Relaxed structures from a DFT study of an adlayer of Al(CH3) on W(110)

They can include metastable forms and reference structures, such as a clean host or a free molecule. Learned potentials proposed many of the starting structures, and made any amorphous part.

A slab (AlCH3W64), relaxed in rev-vdW-DF2 with the first 32 atoms held:
69
Lattice="10.9878 0 0 -3.6626 10.3594 0 0 0 25" pbc="T T F"
W 0 0 6
W 2.747 0 6
W 5.494 0 6
W 8.241 0 6
W -0.916 2.59 6
W 1.831 2.59 6
W 4.578 2.59 6
W 7.325 2.59 6
W -1.831 5.18 6
W 0.916 5.18 6
W 3.663 5.18 6
W 6.41 5.18 6
W -2.747 7.769 6
W 0 7.769 6
W 2.747 7.769 6
W 5.494 7.769 6
W 0.916 1.295 8.243
W 3.663 1.295 8.243
W 6.41 1.295 8.243
W 9.156 1.295 8.243
W 0 3.885 8.243
W 2.747 3.885 8.243
W 5.494 3.885 8.243
W 8.241 3.885 8.243
W -0.916 6.475 8.243
W 1.831 6.475 8.243
W 4.578 6.475 8.243
W 7.325 6.475 8.243
W -1.831 9.064 8.243
W 0.916 9.064 8.243
W 3.663 9.064 8.243
W 6.41 9.064 8.243
W 0.005 0 10.489
W 5.493 0.004 10.489
W 8.248 0.01 10.468
W -0.916 2.59 10.487
W 1.833 2.585 10.489
W 4.578 2.59 10.491
W 7.323 2.595 10.489
W 0.909 5.17 10.468
W 3.663 5.176 10.489
W 6.401 5.186 10.495
W 9.151 5.18 10.489
W -2.747 7.769 10.491
W -0.004 7.769 10.489
W 2.747 7.77 10.486
W 5.498 7.77 10.489
W -0.908 10.354 10.495
W 9.15 1.286 12.641
W 0.006 3.893 12.641
W 0.915 1.295 12.657
W 3.665 1.285 12.66
W 6.396 1.302 12.663
W 2.76 3.878 12.662
W 5.491 3.895 12.66
W 8.241 3.885 12.657
W 1.799 6.429 12.651
W -0.926 6.485 12.663
W 4.553 6.492 12.711
W 7.315 6.473 12.66
W 0.94 9.047 12.711
W -1.821 9.066 12.66
W 3.695 9.11 12.651
W 6.42 9.055 12.662
Al 2.744 7.771 14.734
C 2.742 7.778 16.695
H 2.862 6.757 17.086
H 1.794 8.186 17.078
H 3.566 8.397 17.08

A slab (Al4C4H12W64), relaxed in rev-vdW-DF2 with the first 32 atoms held:
84
Lattice="10.9878 0 0 -3.6626 10.3594 0 0 0 25" pbc="T T F"
W 0 0 6
W 2.747 0 6
W 5.494 0 6
W 8.241 0 6
W -0.916 2.59 6
W 1.831 2.59 6
W 4.578 2.59 6
W 7.325 2.59 6
W -1.831 5.18 6
W 0.916 5.18 6
W 3.663 5.18 6
W 6.41 5.18 6
W -2.747 7.769 6
W 0 7.769 6
W 2.747 7.769 6
W 5.494 7.769 6
W 0.916 1.295 8.243
W 3.663 1.295 8.243
W 6.41 1.295 8.243
W 9.156 1.295 8.243
W 0 3.885 8.243
W 2.747 3.885 8.243
W 5.494 3.885 8.243
W 8.241 3.885 8.243
W -0.916 6.475 8.243
W 1.831 6.475 8.243
W 4.578 6.475 8.243
W 7.325 6.475 8.243
W -1.831 9.064 8.243
W 0.916 9.064 8.243
W 3.663 9.064 8.243
W 6.41 9.064 8.243
W 2.744 -0.001 10.493
W 5.494 0 10.458
W -0.912 2.591 10.493
W 1.828 2.592 10.492
W 4.578 2.594 10.493
W 7.325 2.59 10.458
W -1.831 5.18 10.458
W 0.916 5.176 10.493
W 3.666 5.178 10.492
W 6.406 5.179 10.493
W -2.747 7.773 10.493
W 0 7.77 10.458
W 2.75 7.771 10.493
W 5.491 7.772 10.492
W -3.659 10.357 10.492
W 4.579 10.356 10.493
W 0.916 1.295 12.662
W 3.646 1.307 12.668
W 6.41 1.295 12.678
W 9.174 1.283 12.668
W 0.003 3.883 12.702
W 2.747 3.885 12.662
W 5.491 3.887 12.702
W 8.241 3.885 12.678
W -0.915 6.474 12.678
W 1.848 6.463 12.669
W 4.578 6.475 12.662
W 7.308 6.486 12.668
W -1.834 9.067 12.702
W 0.916 9.064 12.678
W 3.666 9.062 12.702
W 6.41 9.064 12.662
Al 5.333 0.114 14.784
Al 7.486 2.477 14.783
Al 8.995 5.293 14.783
Al 0.159 7.657 14.783
C 4.978 0.365 16.708
C 7.838 2.227 16.708
C 8.639 5.545 16.707
C 0.51 7.409 16.709
H 7.812 1.154 16.953
H 5.008 1.437 16.955
H 8.841 2.607 16.954
H 7.637 5.163 16.953
H 0.482 6.337 16.956
H -2.325 6.618 16.951
H 1.513 7.788 16.955
H 0.311 10.347 16.951
H 7.113 2.74 17.356
H -1.623 5.035 17.358
H -0.215 7.924 17.356
H 2.037 10.207 17.358

A slab (Al4C4H12W64), relaxed in rev-vdW-DF2 with the first 32 atoms held:
84
Lattice="10.9878 0 0 -3.6626 10.3594 0 0 0 25" pbc="T T F"
W 0 0 6
W 2.747 0 6
W 5.494 0 6
W 8.241 0 6
W -0.916 2.59 6
W 1.831 2.59 6
W 4.578 2.59 6
W 7.325 2.59 6
W -1.831 5.18 6
W 0.916 5.18 6
W 3.663 5.18 6
W 6.41 5.18 6
W -2.747 7.769 6
W 0 7.769 6
W 2.747 7.769 6
W 5.494 7.769 6
W 0.916 1.295 8.243
W 3.663 1.295 8.243
W 6.41 1.295 8.243
W 9.156 1.295 8.243
W 0 3.885 8.243
W 2.747 3.885 8.243
W 5.494 3.885 8.243
W 8.241 3.885 8.243
W -0.916 6.475 8.243
W 1.831 6.475 8.243
W 4.578 6.475 8.243
W 7.325 6.475 8.243
W -1.831 9.064 8.243
W 0.916 9.064 8.243
W 3.663 9.064 8.243
W 6.41 9.064 8.243
W 2.732 0.009 10.497
W 5.478 0.012 10.494
W 1.819 2.599 10.505
W 4.565 2.601 10.498
W 7.312 2.577 10.47
W 10.069 2.587 10.486
W -1.819 5.171 10.504
W 0.918 5.183 10.486
W 3.676 5.192 10.47
W 6.423 5.168 10.498
W -2.732 7.761 10.497
W 0.007 7.786 10.47
W 2.758 7.785 10.456
W 5.51 7.758 10.494
W 4.568 10.344 10.456
W 7.318 10.343 10.47
W 9.1 1.215 12.614
W 1.888 6.554 12.614
W 3.663 9.065 12.638
W 0.841 1.244 12.704
W 3.621 1.325 12.708
W 6.382 1.307 12.657
W 8.217 3.798 12.708
W 5.494 3.885 12.669
W 2.771 3.972 12.708
W 7.367 6.446 12.708
W -0.841 6.526 12.703
W 4.606 6.463 12.657
W 6.429 9.042 12.657
W -1.831 9.065 12.669
W 0.896 9.087 12.657
W 0 3.885 12.801
Al 9.954 2.432 14.795
Al 1.977 2.486 14.771
Al 1.032 5.34 14.795
Al 9.009 5.286 14.772
C 9.696 2.01 16.704
C 2.272 2.225 16.705
C 8.712 5.557 16.704
C 1.29 5.763 16.704
H 9.971 0.958 16.879
H 3.359 2.216 16.884
H 7.624 5.589 16.877
H 1.021 6.816 16.878
H 1.864 1.252 17.016
H 8.635 2.135 16.972
H 2.349 5.631 16.973
H -1.849 6.522 17.016
H 1.827 3.008 17.332
H 9.138 4.765 17.334
H -0.686 2.64 17.37
H 0.679 5.137 17.37

A slab (Al4C4H12W64), relaxed in rev-vdW-DF2 with the first 32 atoms held:
84
Lattice="10.9878 0 0 -3.6626 10.3594 0 0 0 25" pbc="T T F"
W 0 0 6
W 2.747 0 6
W 5.494 0 6
W 8.241 0 6
W -0.916 2.59 6
W 1.831 2.59 6
W 4.578 2.59 6
W 7.325 2.59 6
W -1.831 5.18 6
W 0.916 5.18 6
W 3.663 5.18 6
W 6.41 5.18 6
W -2.747 7.769 6
W 0 7.769 6
W 2.747 7.769 6
W 5.494 7.769 6
W 0.916 1.295 8.243
W 3.663 1.295 8.243
W 6.41 1.295 8.243
W 9.156 1.295 8.243
W 0 3.885 8.243
W 2.747 3.885 8.243
W 5.494 3.885 8.243
W 8.241 3.885 8.243
W -0.916 6.475 8.243
W 1.831 6.475 8.243
W 4.578 6.475 8.243
W 7.325 6.475 8.243
W -1.831 9.064 8.243
W 0.916 9.064 8.243
W 3.663 9.064 8.243
W 6.41 9.064 8.243
W 2.747 0.001 10.491
W 5.495 0.014 10.467
W 1.813 2.588 10.486
W 4.56 2.599 10.5
W 7.307 2.589 10.474
W 10.055 2.57 10.465
W 0.915 5.178 10.496
W 3.652 5.186 10.498
W 6.409 5.18 10.479
W 9.157 5.171 10.477
W -2.727 7.762 10.498
W 0.02 7.763 10.491
W 2.759 7.783 10.478
W 5.513 7.78 10.462
W -3.652 10.352 10.494
W 4.58 10.358 10.491
W 6.399 1.307 12.647
W 8.175 3.833 12.639
W 4.628 6.54 12.622
W 6.425 9.039 12.646
W 0.958 9.116 12.639
W 0.927 1.279 12.654
W 3.656 1.31 12.671
W 9.16 1.291 12.653
W -0.075 3.808 12.668
W 2.683 3.861 12.735
W 5.447 3.91 12.72
W -0.895 6.449 12.745
W 7.335 6.452 12.686
W -1.804 9.052 12.702
W 3.664 9.071 12.661
W 1.891 6.552 12.781
Al 0.951 4.995 14.786
Al 3.825 5.234 14.755
Al 8.97 5.262 14.789
Al 0.059 7.804 14.792
C 0.866 4.568 16.725
C 8.417 5.096 16.669
C 4.231 5.463 16.67
C 0.09 8.291 16.7
H 7.431 5.571 16.785
H 5.143 6.072 16.763
H -0.204 9.346 16.813
H -0.009 3.94 16.942
H 1.765 3.989 16.985
H 8.315 4.037 16.951
H 1.103 8.176 17.116
H 4.412 4.495 17.163
H 3.419 5.978 17.202
H -0.602 7.677 17.296
H 0.829 5.458 17.37
H -1.869 5.576 17.365

A slab (Al4C4H12W64), relaxed in rev-vdW-DF2 with the first 32 atoms held:
84
Lattice="10.9878 0 0 -3.6626 10.3594 0 0 0 25" pbc="T T F"
W 0 0 6
W 2.747 0 6
W 5.494 0 6
W 8.241 0 6
W -0.916 2.59 6
W 1.831 2.59 6
W 4.578 2.59 6
W 7.325 2.59 6
W -1.831 5.18 6
W 0.916 5.18 6
W 3.663 5.18 6
W 6.41 5.18 6
W -2.747 7.769 6
W 0 7.769 6
W 2.747 7.769 6
W 5.494 7.769 6
W 0.916 1.295 8.243
W 3.663 1.295 8.243
W 6.41 1.295 8.243
W 9.156 1.295 8.243
W 0 3.885 8.243
W 2.747 3.885 8.243
W 5.494 3.885 8.243
W 8.241 3.885 8.243
W -0.916 6.475 8.243
W 1.831 6.475 8.243
W 4.578 6.475 8.243
W 7.325 6.475 8.243
W -1.831 9.064 8.243
W 0.916 9.064 8.243
W 3.663 9.064 8.243
W 6.41 9.064 8.243
W 2.747 0.001 10.491
W 5.495 0.014 10.467
W 1.813 2.588 10.486
W 4.56 2.599 10.5
W 7.307 2.589 10.474
W 10.055 2.57 10.465
W 0.915 5.178 10.496
W 3.652 5.186 10.498
W 6.409 5.18 10.479
W 9.157 5.171 10.477
W -2.727 7.762 10.498
W 0.02 7.763 10.491
W 2.759 7.782 10.478
W 5.513 7.78 10.462
W -3.652 10.351 10.494
W 4.579 10.358 10.491
W 6.399 1.307 12.647
W 8.175 3.833 12.639
W 4.628 6.54 12.622
W 6.425 9.038 12.646
W 0.958 9.116 12.639
W 0.927 1.279 12.654
W 3.656 1.31 12.671
W 9.16 1.29 12.653
W -0.076 3.808 12.668
W 2.683 3.86 12.735
W 5.446 3.91 12.72
W -0.895 6.449 12.745
W 7.335 6.452 12.686
W -1.804 9.052 12.702
W 3.664 9.071 12.661
W 1.891 6.551 12.781
Al 0.95 4.995 14.786
Al 3.824 5.235 14.755
Al 8.969 5.262 14.788
Al 0.062 7.803 14.792
C 0.858 4.563 16.724
C 8.414 5.095 16.667
C 4.227 5.463 16.671
C 0.101 8.289 16.7
H 7.421 5.557 16.78
H 5.132 6.082 16.765
H -0.135 9.359 16.81
H -0.014 3.928 16.933
H 1.759 3.99 16.988
H 8.324 4.035 16.952
H 1.101 8.117 17.127
H 4.417 4.497 17.162
H 3.41 5.97 17.204
H -0.631 7.716 17.288
H 0.81 5.451 17.37
H -1.88 5.585 17.364

A slab (Al6C6H18W64), relaxed in rev-vdW-DF2 with the first 32 atoms held:
94
Lattice="10.9878 0 0 -3.6626 10.3594 0 0 0 25" pbc="T T F"
W 0 0 6
W 2.747 0 6
W 5.494 0 6
W 8.241 0 6
W -0.916 2.59 6
W 1.831 2.59 6
W 4.578 2.59 6
W 7.325 2.59 6
W -1.831 5.18 6
W 0.916 5.18 6
W 3.663 5.18 6
W 6.41 5.18 6
W -2.747 7.769 6
W 0 7.769 6
W 2.747 7.769 6
W 5.494 7.769 6
W 0.916 1.295 8.243
W 3.663 1.295 8.243
W 6.41 1.295 8.243
W 9.156 1.295 8.243
W 0 3.885 8.243
W 2.747 3.885 8.243
W 5.494 3.885 8.243
W 8.241 3.885 8.243
W -0.916 6.475 8.243
W 1.831 6.475 8.243
W 4.578 6.475 8.243
W 7.325 6.475 8.243
W -1.831 9.064 8.243
W 0.916 9.064 8.243
W 3.663 9.064 8.243
W 6.41 9.064 8.243
W 5.491 0.002 10.467
W 1.822 2.585 10.473
W 4.579 2.592 10.487
W 7.32 2.592 10.466
W 10.068 2.589 10.493
W -1.826 5.177 10.466
W 0.914 5.177 10.487
W 3.672 5.185 10.473
W 6.413 5.18 10.493
W -2.744 7.771 10.496
W 0.003 7.767 10.467
W 2.749 7.778 10.494
W 5.494 7.777 10.482
W -0.918 10.351 10.494
W 4.576 10.358 10.496
W 7.325 10.352 10.482
W 0.89 1.257 12.653
W 3.631 1.296 12.705
W 6.393 1.305 12.679
W 9.164 1.288 12.677
W -0.007 3.869 12.743
W 2.747 3.885 12.674
W 5.501 3.901 12.743
W 8.241 3.885 12.683
W -0.899 6.465 12.679
W 1.863 6.473 12.705
W 4.604 6.513 12.653
W 7.318 6.482 12.677
W -1.827 9.06 12.716
W 0.916 9.065 12.686
W 3.659 9.069 12.716
W 6.41 9.065 12.654
Al 5.301 0.139 14.791
Al 7.434 2.51 14.789
Al 1.849 2.67 14.77
Al 3.64 5.103 14.771
Al 9.046 5.263 14.789
Al 0.193 7.63 14.79
C 4.955 0.376 16.721
C 7.807 2.249 16.711
C 1.536 2.42 16.699
C 3.954 5.351 16.699
C 8.669 5.526 16.71
C 0.534 7.399 16.723
H 0.956 1.501 16.879
H 8.825 2.601 16.941
H 7.652 5.172 16.939
H 4.549 6.26 16.878
H 3.95 0.001 16.97
H 7.755 1.179 16.959
H 4.994 1.445 16.983
H 0.492 6.331 16.988
H -2.27 6.598 16.955
H 1.538 7.774 16.973
H 0.962 3.27 17.103
H 4.515 4.493 17.106
H 2.48 2.35 17.261
H 3.012 5.436 17.261
H 7.11 2.784 17.375
H -1.621 4.996 17.376
H -0.192 7.93 17.357
H 2.017 10.207 17.36

A slab (Al6C6H18W64), relaxed in rev-vdW-DF2 with the first 32 atoms held:
94
Lattice="10.9878 0 0 -3.6626 10.3594 0 0 0 25" pbc="T T F"
W 0 0 6
W 2.747 0 6
W 5.494 0 6
W 8.241 0 6
W -0.916 2.59 6
W 1.831 2.59 6
W 4.578 2.59 6
W 7.325 2.59 6
W -1.831 5.18 6
W 0.916 5.18 6
W 3.663 5.18 6
W 6.41 5.18 6
W -2.747 7.769 6
W 0 7.769 6
W 2.747 7.769 6
W 5.494 7.769 6
W 0.916 1.295 8.243
W 3.663 1.295 8.243
W 6.41 1.295 8.243
W 9.156 1.295 8.243
W 0 3.885 8.243
W 2.747 3.885 8.243
W 5.494 3.885 8.243
W 8.241 3.885 8.243
W -0.916 6.475 8.243
W 1.831 6.475 8.243
W 4.578 6.475 8.243
W 7.325 6.475 8.243
W -1.831 9.064 8.243
W 0.916 9.064 8.243
W 3.663 9.064 8.243
W 6.41 9.064 8.243
W 0 0 10.453
W 2.75 0.005 10.487
W 5.497 0.008 10.485
W -0.913 2.585 10.492
W 1.837 2.596 10.485
W 4.581 2.593 10.494
W 7.327 2.588 10.469
W 0.913 5.184 10.492
W 3.661 5.181 10.469
W 6.407 5.176 10.494
W 9.15 5.174 10.485
W 0 7.77 10.453
W 2.742 7.771 10.492
W 5.49 7.762 10.485
W 8.237 7.765 10.487
W 4.584 10.358 10.492
W 6.446 1.331 12.649
W 8.22 3.838 12.649
W 2.768 3.931 12.649
W 4.542 6.439 12.649
W 0.919 1.289 12.685
W 9.154 1.296 12.689
W 0 3.885 12.736
W 5.494 3.885 12.683
W -0.919 6.481 12.685
W 1.834 6.473 12.689
W -1.831 9.065 12.674
W 0.909 9.066 12.685
W 3.663 9.065 12.736
W 6.416 9.063 12.685
W 3.672 1.308 12.752
W 7.316 6.461 12.752
Al 1.768 2.554 14.771
Al -1.768 5.216 14.771
Al -0.104 7.843 14.797
Al 5.507 7.841 14.771
Al -3.559 10.286 14.797
Al 1.818 10.287 14.771
C 5.823 0.328 16.669
H 6.627 1.075 16.748
C 2.027 3.007 16.669
C 8.96 4.764 16.67
H 4.362 6.689 16.746
C 5.163 7.441 16.668
H 8.527 3.755 16.753
H 2.463 4.015 16.751
C -0.203 7.905 16.772
C -3.464 10.227 16.772
H 1.157 0.261 17.142
H -1.165 7.516 17.139
H 10.382 0.48 17.212
H 4.929 0.739 17.163
H 2.713 2.301 17.164
H 1.073 2.996 17.218
H -1.074 4.78 17.22
H 8.271 5.468 17.163
H 6.058 7.033 17.165
H 0.597 7.289 17.216
H 4.849 8.342 17.218
H -0.085 8.93 17.153
H 7.409 9.202 17.154
H 2.469 9.784 17.219

A slab (Al6C6H18W64), relaxed in rev-vdW-DF2 with the first 32 atoms held:
94
Lattice="10.9878 0 0 -3.6626 10.3594 0 0 0 25" pbc="T T F"
W 0 0 6
W 2.747 0 6
W 5.494 0 6
W 8.241 0 6
W -0.916 2.59 6
W 1.831 2.59 6
W 4.578 2.59 6
W 7.325 2.59 6
W -1.831 5.18 6
W 0.916 5.18 6
W 3.663 5.18 6
W 6.41 5.18 6
W -2.747 7.769 6
W 0 7.769 6
W 2.747 7.769 6
W 5.494 7.769 6
W 0.916 1.295 8.243
W 3.663 1.295 8.243
W 6.41 1.295 8.243
W 9.156 1.295 8.243
W 0 3.885 8.243
W 2.747 3.885 8.243
W 5.494 3.885 8.243
W 8.241 3.885 8.243
W -0.916 6.475 8.243
W 1.831 6.475 8.243
W 4.578 6.475 8.243
W 7.325 6.475 8.243
W -1.831 9.064 8.243
W 0.916 9.064 8.243
W 3.663 9.064 8.243
W 6.41 9.064 8.243
W 5.491 0.002 10.467
W 1.822 2.585 10.474
W 4.579 2.592 10.487
W 7.32 2.592 10.466
W 10.068 2.589 10.493
W -1.826 5.177 10.466
W 0.915 5.177 10.487
W 3.672 5.185 10.474
W 6.413 5.18 10.493
W -2.744 7.771 10.496
W 0.003 7.767 10.467
W 2.749 7.778 10.494
W 5.494 7.777 10.482
W -0.918 10.351 10.494
W 4.576 10.358 10.496
W 7.325 10.352 10.482
W 0.89 1.257 12.653
W 3.631 1.296 12.705
W 6.393 1.305 12.679
W 9.163 1.288 12.677
W -0.007 3.869 12.743
W 2.747 3.885 12.674
W 5.501 3.901 12.743
W 8.241 3.885 12.683
W -0.899 6.465 12.679
W 1.862 6.473 12.705
W 4.604 6.513 12.653
W 7.318 6.482 12.677
W -1.828 9.06 12.716
W 0.916 9.065 12.686
W 3.659 9.069 12.716
W 6.409 9.065 12.654
Al 5.3 0.138 14.79
Al 7.433 2.51 14.789
Al 1.849 2.67 14.771
Al 3.644 5.101 14.771
Al 9.047 5.261 14.789
Al 0.191 7.633 14.79
C 4.955 0.377 16.721
C 7.808 2.248 16.711
C 1.536 2.429 16.701
C 3.956 5.353 16.699
C 8.669 5.526 16.71
C 0.532 7.402 16.723
H 0.931 1.528 16.885
H 8.825 2.6 16.94
H 7.651 5.175 16.938
H 4.563 6.253 16.877
H 3.947 0.011 16.968
H 7.756 1.177 16.958
H 5.004 1.445 16.983
H 0.481 6.336 16.991
H -2.267 6.598 16.955
H 1.539 7.77 16.972
H 0.99 3.295 17.108
H 4.5 4.487 17.113
H 2.48 2.331 17.259
H 3.012 5.456 17.256
H 7.11 2.782 17.374
H -1.622 4.994 17.376
H -0.19 7.941 17.356
H 2.012 10.202 17.359

A slab (Al6C6H18W64), relaxed in rev-vdW-DF2 with the first 32 atoms held:
94
Lattice="10.9878 0 0 -3.6626 10.3594 0 0 0 25" pbc="T T F"
W 0 0 6
W 2.747 0 6
W 5.494 0 6
W 8.241 0 6
W -0.916 2.59 6
W 1.831 2.59 6
W 4.578 2.59 6
W 7.325 2.59 6
W -1.831 5.18 6
W 0.916 5.18 6
W 3.663 5.18 6
W 6.41 5.18 6
W -2.747 7.769 6
W 0 7.769 6
W 2.747 7.769 6
W 5.494 7.769 6
W 0.916 1.295 8.243
W 3.663 1.295 8.243
W 6.41 1.295 8.243
W 9.156 1.295 8.243
W 0 3.885 8.243
W 2.747 3.885 8.243
W 5.494 3.885 8.243
W 8.241 3.885 8.243
W -0.916 6.475 8.243
W 1.831 6.475 8.243
W 4.578 6.475 8.243
W 7.325 6.475 8.243
W -1.831 9.064 8.243
W 0.916 9.064 8.243
W 3.663 9.064 8.243
W 6.41 9.064 8.243
W 5.49 0.002 10.467
W 1.822 2.585 10.474
W 4.579 2.592 10.487
W 7.32 2.592 10.466
W 10.068 2.589 10.493
W -1.826 5.177 10.466
W 0.915 5.177 10.487
W 3.672 5.185 10.474
W 6.413 5.18 10.493
W -2.744 7.771 10.496
W 0.003 7.767 10.467
W 2.749 7.778 10.494
W 5.494 7.777 10.482
W -0.918 10.351 10.494
W 4.576 10.358 10.496
W 7.325 10.352 10.482
W 0.89 1.257 12.653
W 3.631 1.296 12.706
W 6.393 1.305 12.679
W 9.163 1.287 12.677
W -0.007 3.869 12.743
W 2.747 3.885 12.674
W 5.501 3.901 12.743
W 8.241 3.885 12.682
W -0.899 6.464 12.679
W 1.863 6.473 12.706
W 4.604 6.513 12.653
W 7.318 6.482 12.677
W -1.828 9.06 12.716
W 0.916 9.064 12.686
W 3.659 9.069 12.716
W 6.41 9.064 12.654
Al 5.303 0.136 14.79
Al 7.434 2.509 14.789
Al 1.849 2.67 14.771
Al 3.646 5.099 14.771
Al 9.047 5.261 14.789
Al 0.192 7.632 14.79
C 4.965 0.368 16.723
C 7.812 2.249 16.71
C 1.536 2.425 16.7
C 3.957 5.345 16.7
C 8.666 5.528 16.709
C 0.529 7.397 16.723
H 0.888 1.553 16.878
H 8.827 2.607 16.939
H 7.649 5.171 16.936
H 4.606 6.217 16.878
H 7.766 1.177 16.957
H 5.011 1.436 16.989
H 0.483 6.329 16.987
H -2.277 6.6 16.951
H 1.534 7.768 16.976
H 0.298 10.355 16.975
H 1.037 3.313 17.121
H 4.455 4.457 17.122
H 3.015 5.497 17.25
H 2.478 2.274 17.25
H 7.112 2.778 17.375
H -1.624 5.001 17.376
H -0.196 7.929 17.356
H 2.028 10.194 17.356

A slab (Al8C8H24W64), relaxed in rev-vdW-DF2 with the first 32 atoms held:
104
Lattice="10.9878 0 0 -3.6626 10.3594 0 0 0 25" pbc="T T F"
W 0 0 6
W 2.747 0 6
W 5.494 0 6
W 8.241 0 6
W -0.916 2.59 6
W 1.831 2.59 6
W 4.578 2.59 6
W 7.325 2.59 6
W -1.831 5.18 6
W 0.916 5.18 6
W 3.663 5.18 6
W 6.41 5.18 6
W -2.747 7.769 6
W 0 7.769 6
W 2.747 7.769 6
W 5.494 7.769 6
W 0.916 1.295 8.243
W 3.663 1.295 8.243
W 6.41 1.295 8.243
W 9.156 1.295 8.243
W 0 3.885 8.243
W 2.747 3.885 8.243
W 5.494 3.885 8.243
W 8.241 3.885 8.243
W -0.916 6.475 8.243
W 1.831 6.475 8.243
W 4.578 6.475 8.243
W 7.325 6.475 8.243
W -1.831 9.064 8.243
W 0.916 9.064 8.243
W 3.663 9.064 8.243
W 6.41 9.064 8.243
W 2.747 0 10.494
W 5.492 0.002 10.468
W 8.241 0 10.494
W -0.916 2.59 10.494
W 1.829 2.591 10.468
W 4.578 2.59 10.494
W 7.327 2.588 10.468
W 0.916 5.18 10.494
W 3.665 5.178 10.468
W 6.41 5.18 10.494
W 9.154 5.181 10.468
W -2.747 7.769 10.494
W 0.002 7.768 10.468
W 2.747 7.769 10.494
W 5.492 7.771 10.469
W -3.66 10.358 10.468
W 0.916 1.295 12.678
W 3.648 1.305 12.725
W 6.41 1.295 12.678
W 9.171 1.285 12.724
W -0.015 3.895 12.725
W 2.747 3.885 12.678
W 5.509 3.874 12.724
W 8.241 3.885 12.678
W -0.915 6.475 12.678
W 1.846 6.464 12.725
W 4.578 6.475 12.678
W 7.311 6.485 12.725
W -1.816 9.054 12.725
W 0.916 9.064 12.678
W 3.648 9.075 12.725
W 6.41 9.064 12.679
Al 5.358 0.096 14.791
Al 7.461 2.493 14.791
Al 1.695 2.686 14.791
Al 3.799 5.083 14.791
Al 9.022 5.275 14.792
Al 0.136 7.673 14.791
Al 5.359 7.865 14.792
Al -3.527 10.264 14.792
C 4.997 0.351 16.719
C 7.823 2.236 16.719
C 1.335 2.943 16.719
C 4.163 4.825 16.718
C 8.666 5.527 16.721
C 0.5 7.418 16.719
C 5 8.117 16.72
C -3.167 10.011 16.72
H 1.496 0.037 16.969
H 7.795 1.163 16.966
H 5.026 1.423 16.968
H 0.333 2.561 16.968
H 8.825 2.619 16.967
H 4.134 3.752 16.966
H 1.363 4.016 16.966
H 7.665 5.143 16.972
H 5.165 5.207 16.966
H 0.473 6.346 16.967
H -2.293 6.599 16.971
H 3.999 7.732 16.97
H 1.502 7.802 16.965
H 7.793 8.939 16.97
H 5.028 9.189 16.971
H 0.332 10.327 16.968
H 10.756 0.164 17.369
H 2.059 2.431 17.37
H 7.098 2.748 17.37
H -1.594 5.013 17.368
H 3.439 5.337 17.371
H 5.727 7.604 17.369
H -0.223 7.931 17.371
H 2.059 10.197 17.37

A slab (Al8C8H24W64), relaxed in rev-vdW-DF2 with the first 32 atoms held:
104
Lattice="10.9878 0 0 -3.6626 10.3594 0 0 0 25" pbc="T T F"
W 0 0 6
W 2.747 0 6
W 5.494 0 6
W 8.241 0 6
W -0.916 2.59 6
W 1.831 2.59 6
W 4.578 2.59 6
W 7.325 2.59 6
W -1.831 5.18 6
W 0.916 5.18 6
W 3.663 5.18 6
W 6.41 5.18 6
W -2.747 7.769 6
W 0 7.769 6
W 2.747 7.769 6
W 5.494 7.769 6
W 0.916 1.295 8.243
W 3.663 1.295 8.243
W 6.41 1.295 8.243
W 9.156 1.295 8.243
W 0 3.885 8.243
W 2.747 3.885 8.243
W 5.494 3.885 8.243
W 8.241 3.885 8.243
W -0.916 6.475 8.243
W 1.831 6.475 8.243
W 4.578 6.475 8.243
W 7.325 6.475 8.243
W -1.831 9.064 8.243
W 0.916 9.064 8.243
W 3.663 9.064 8.243
W 6.41 9.064 8.243
W 2.75 0.004 10.494
W 5.489 0.004 10.468
W 8.244 0.005 10.494
W 10.982 0.004 10.468
W 1.837 2.586 10.468
W 4.575 2.586 10.494
W 7.33 2.586 10.468
W 10.069 2.586 10.494
W 0.919 5.184 10.494
W 3.657 5.184 10.468
W 6.413 5.184 10.494
W 9.151 5.184 10.469
W 0.005 7.766 10.468
W 2.744 7.765 10.494
W 5.499 7.766 10.469
W 8.237 7.765 10.494
W 0.915 1.295 12.675
W 6.409 1.295 12.675
W 0.001 3.884 12.686
W 2.747 3.885 12.674
W 5.494 3.884 12.686
W 8.241 3.885 12.673
W -0.916 6.475 12.672
W 4.578 6.475 12.672
W -1.832 9.066 12.686
W 0.915 9.064 12.674
W 3.661 9.066 12.686
W 6.409 9.064 12.673
W 3.662 1.295 12.777
W 9.156 1.295 12.778
W 1.831 6.475 12.78
W 7.325 6.475 12.782
Al 1.74 2.655 14.787
Al 7.228 2.66 14.786
Al -1.722 5.104 14.784
Al 3.766 5.108 14.785
Al -0.106 7.842 14.785
Al 5.383 7.847 14.784
Al -3.567 10.29 14.786
Al 1.92 10.296 14.787
C 1.496 2.833 16.738
C 6.972 2.86 16.734
C -1.42 4.896 16.725
C 4.055 4.922 16.73
C -0.401 8.031 16.729
C 5.074 8.058 16.724
C -3.317 10.094 16.735
C 2.158 10.121 16.739
H 1.328 0.119 17.039
H 6.798 0.155 17.048
H 0.517 2.441 17.044
H 5.988 2.476 17.035
H 9.532 3.835 17.007
H 1.548 3.888 17.04
H 4.022 3.865 17.025
H 7.027 3.918 17.023
H -0.432 5.289 17.002
H 5.039 5.324 17.012
H -1.385 7.631 17.008
H 4.085 7.666 16.998
H 7.615 9.036 17.026
H -0.369 9.09 17.021
H 2.105 9.067 17.044
H 5.109 9.12 17.003
H 5.047 0.311 17.299
H 10.568 0.281 17.308
H 2.268 2.285 17.302
H 7.735 2.315 17.312
H 8.815 5.429 17.327
H 3.294 5.458 17.318
H 0.358 7.497 17.321
H 5.825 7.527 17.33
